Relaxed surfaces of Dy6MoO12 (R-3)

Miller indices refer to the conventional cell with roughly a = 9.8 Å, c = 9.4 Å. A slab's termination, or an adsorbate's site, needn't be the most stable one. Unless it was free, the lattice is the bulk crystal's, which may come from another functional.

A (0001) slab (24 Dy, 4 Mo and 48 O atoms), relaxed in r2SCAN+rVV10:
76
Lattice="9.7146 0 0 4.8573 8.4131 0 0 0 26.7155" pbc="T T F"
O 1.617 0.383 7.777
O 8.574 1.209 7.777
O 4.381 6.821 7.777
O 10.936 4.088 8.102
O 7.787 5.312 8.102
O 10.421 7.427 8.102
Mo 0 0 8.569
Dy 8.911 3.484 8.588
Dy 11.956 5.975 8.588
Dy 8.276 7.367 8.588
Dy 6.362 0.899 8.994
Dy 2.455 2.454 8.994
Dy 5.755 5.06 8.994
O 4.086 0.99 9.289
O 6.814 3.043 9.289
O 3.672 4.38 9.289
O 10.196 1.614 9.79
O 6.014 7.189 9.79
O 12.934 8.023 9.79
O 9.141 4.077 10.779
O 11.328 5.878 10.779
O 8.675 6.871 10.779
O 6.092 1.168 11.183
O 2.822 2.553 11.183
O 5.657 4.692 11.183
Dy 4.003 0.68 11.562
Dy 7.124 3.126 11.562
Dy 3.445 4.606 11.562
Mo 9.715 5.609 11.879
Dy 10.504 2.139 12.007
Dy 6.315 6.66 12.007
Dy 12.324 8.027 12.007
O 2.007 0.31 12.438
O 8.443 1.583 12.438
O 4.122 6.52 12.438
O 10.775 4.39 12.873
O 8.129 5.3 12.873
O 10.24 7.136 12.873
O 4.332 1.277 13.842
O 6.443 3.113 13.842
O 3.797 4.023 13.842
O 10.45 1.893 14.278
O 6.129 6.83 14.278
O 12.565 8.103 14.278
Dy 2.248 0.386 14.709
Dy 8.257 1.753 14.709
Dy 4.068 6.274 14.709
Mo 4.857 2.804 14.836
Dy 11.127 3.807 15.153
Dy 7.448 5.287 15.153
Dy 10.569 7.733 15.153
O 8.915 3.721 15.533
O 11.75 5.86 15.533
O 8.48 7.245 15.533
O 5.897 1.542 15.936
O 3.244 2.535 15.936
O 5.431 4.336 15.936
O 1.638 0.39 16.926
O 8.558 1.224 16.926
O 4.376 6.799 16.926
O 10.9 4.033 17.426
O 7.758 5.37 17.426
O 10.486 7.423 17.426
Dy 8.817 3.354 17.722
Dy 12.117 5.959 17.722
Dy 8.21 7.514 17.722
Mo 0 0 18.146
Dy 6.296 1.047 18.127
Dy 2.616 2.438 18.127
Dy 5.661 4.929 18.127
O 4.151 0.986 18.614
O 6.785 3.102 18.614
O 3.636 4.325 18.614
O 10.191 1.592 18.938
O 5.998 7.205 18.938
O 12.955 8.03 18.938

A (21-31) slab (24 Dy, 4 Mo and 48 O atoms), relaxed in r2SCAN+rVV10:
76
Lattice="6.407 0 0 2.8741 13.1314 0 0 0 26.6255" pbc="T T F"
O 6.422 7.646 7.708
O 3.077 9.339 7.872
O 6.099 11.501 7.949
O 3.037 5.872 8.081
O 0.458 0.308 8.35
O 2.786 1.682 8.44
Dy 7.286 9.589 8.429
Dy 4.39 7.62 8.45
Dy 7.36 13.077 8.682
Dy 4.079 11.032 8.818
Dy 3.911 4.058 8.863
Dy 7.471 6.151 8.92
Mo 1.075 1.897 9.078
O 5.57 2.364 9.139
O 1.452 3.748 9.116
O 5.382 5.645 9.425
O 8.301 11.272 9.526
O 5.272 9.313 9.67
O 8.017 8.069 10.073
O 4.136 0.156 10.785
O 1.208 1.601 10.844
O 3.939 3.931 10.987
O 4.082 11.483 11.052
O 1.348 5.756 11.313
O 3.717 7.142 11.53
Dy 5.09 2.011 11.555
Dy 5.443 5.601 11.661
Dy 8.339 11.597 11.699
Mo 1.976 7.619 11.837
Dy 4.917 9.548 11.831
Dy 1.996 3.618 11.948
Dy 5.158 13.047 12.126
O 6.41 7.815 12.271
O 2.485 9.371 12.273
O 6.255 3.597 12.511
O 6.349 11.18 12.54
O 6.242 0.361 12.845
O 3.255 1.887 12.76
O 2.081 7.196 13.78
O 5.068 5.669 13.865
O 2.068 3.959 14.114
O 4.848 9.508 14.086
O 8.712 11.317 14.352
O 4.787 12.873 14.354
Dy 6.039 7.641 14.499
Dy 6.327 3.939 14.677
Dy 6.28 11.14 14.795
Mo 9.221 13.069 14.789
Dy 2.858 9.091 14.927
Dy 2.88 1.955 14.964
O 4.606 0.415 15.096
Dy 3.233 5.546 15.071
O 0.568 1.801 15.313
O 4.384 3.626 15.639
O 7.115 9.205 15.574
O 7.115 5.956 15.781
O 4.187 7.401 15.841
O 3.181 12.619 16.553
O 5.925 11.375 16.956
O 2.896 9.416 17.099
O 2.941 1.911 17.2
O 6.871 3.809 17.509
O 2.753 5.192 17.486
Mo 7.248 5.66 17.547
Dy 0.852 1.405 17.706
Dy 4.412 3.498 17.762
Dy 7.118 9.656 17.808
Dy 3.837 7.611 17.943
O 5.537 5.874 18.185
Dy 3.912 11.099 18.197
Dy 6.807 13.068 18.175
O 7.865 7.249 18.275
O 5.286 1.684 18.544
O 5.098 9.187 18.677
O 8.12 11.349 18.753
O 4.775 13.041 18.918

A (0001) slab (36 Dy, 6 Mo and 72 O atoms), relaxed in r2SCAN+rVV10 with the first 38 atoms held:
114
Lattice="9.7146 0 0 4.8573 8.4131 0 0 0 32.9094" pbc="T T F"
O 4.344 1.259 13.864
O 6.453 3.132 13.864
O 3.775 4.022 13.864
O 10.476 1.877 14.285
O 6.102 6.816 14.285
O 12.566 8.134 14.285
Dy 2.276 0.36 14.689
Dy 8.265 1.791 14.689
Dy 4.031 6.262 14.689
Mo 4.857 2.804 14.906
Dy 11.164 3.818 15.123
Dy 7.439 5.249 15.123
Dy 10.541 7.76 15.123
O 8.953 3.732 15.528
O 11.72 5.888 15.528
O 8.47 7.206 15.528
O 5.939 1.587 15.949
O 3.262 2.476 15.949
O 5.371 4.35 15.949
O 1.596 0.328 16.961
O 8.633 1.218 16.961
O 4.344 6.867 16.961
O 10.959 4.011 17.382
O 7.709 5.33 17.382
O 10.476 7.485 17.382
Dy 8.889 3.458 17.786
Dy 11.99 5.969 17.786
Dy 8.265 7.399 17.786
Mo 0 0 18.003
Dy 6.307 1.014 18.22
Dy 2.582 2.444 18.22
Dy 5.683 4.955 18.22
O 4.096 0.928 18.625
O 6.863 3.083 18.625
O 3.613 4.402 18.625
O 10.228 1.546 19.046
O 5.939 7.195 19.046
O 12.976 8.085 19.046
O 1.617 0.383 7.782
O 8.574 1.209 7.782
O 4.38 6.821 7.782
O 10.934 4.085 8.1
O 7.786 5.315 8.1
O 10.424 7.427 8.1
Mo 0 0 8.575
Dy 8.906 3.486 8.584
Dy 11.957 5.97 8.584
Dy 8.28 7.37 8.584
Dy 6.363 0.903 8.995
Dy 2.458 2.451 8.995
Dy 5.751 5.059 8.995
O 4.091 0.991 9.291
O 6.811 3.047 9.291
O 3.671 4.375 9.291
O 10.199 1.61 9.797
O 6.01 7.189 9.797
O 12.935 8.027 9.797
O 9.137 4.079 10.77
O 11.328 5.873 10.77
O 8.679 6.874 10.77
O 6.099 1.175 11.184
O 2.826 2.544 11.184
O 5.647 4.694 11.184
Dy 4.015 0.68 11.576
Dy 7.118 3.137 11.576
Dy 3.439 4.596 11.576
Mo 9.715 5.609 11.858
Dy 10.515 2.133 12.009
Dy 6.305 6.654 12.009
Dy 12.325 8.039 12.009
O 2.017 0.297 12.445
O 8.449 1.598 12.445
O 4.106 6.518 12.445
O 10.773 4.383 12.855
O 8.124 5.305 12.855
O 10.247 7.138 12.855
O 9.182 4.079 20.055
O 11.305 5.912 20.055
O 8.656 6.834 20.055
O 6.123 1.206 20.464
O 2.84 2.507 20.464
O 5.609 4.7 20.464
Dy 4.057 0.671 20.9
Dy 7.104 3.178 20.9
Dy 3.41 4.564 20.9
Mo 9.715 5.609 21.052
Dy 10.557 2.124 21.334
Dy 6.276 6.622 21.334
Dy 12.311 8.08 21.334
O 2.032 0.261 21.726
O 8.473 1.629 21.726
O 4.067 6.523 21.726
O 10.75 4.343 22.14
O 8.101 5.345 22.14
O 10.293 7.138 22.14
O 4.373 1.194 23.113
O 6.494 3.19 23.113
O 3.705 4.029 23.113
O 10.481 1.813 23.619
O 6.044 6.843 23.619
O 12.619 8.171 23.619
Dy 2.399 0.353 23.914
Dy 8.209 1.902 23.914
Dy 3.963 6.159 23.914
Mo 4.857 2.804 24.335
Dy 11.149 3.847 24.326
Dy 7.472 5.247 24.326
Dy 10.523 7.732 24.326
O 9.005 3.791 24.809
O 11.644 5.903 24.809
O 8.495 7.132 24.809
O 5.998 1.595 25.128
O 3.24 2.422 25.128
O 5.334 4.396 25.128
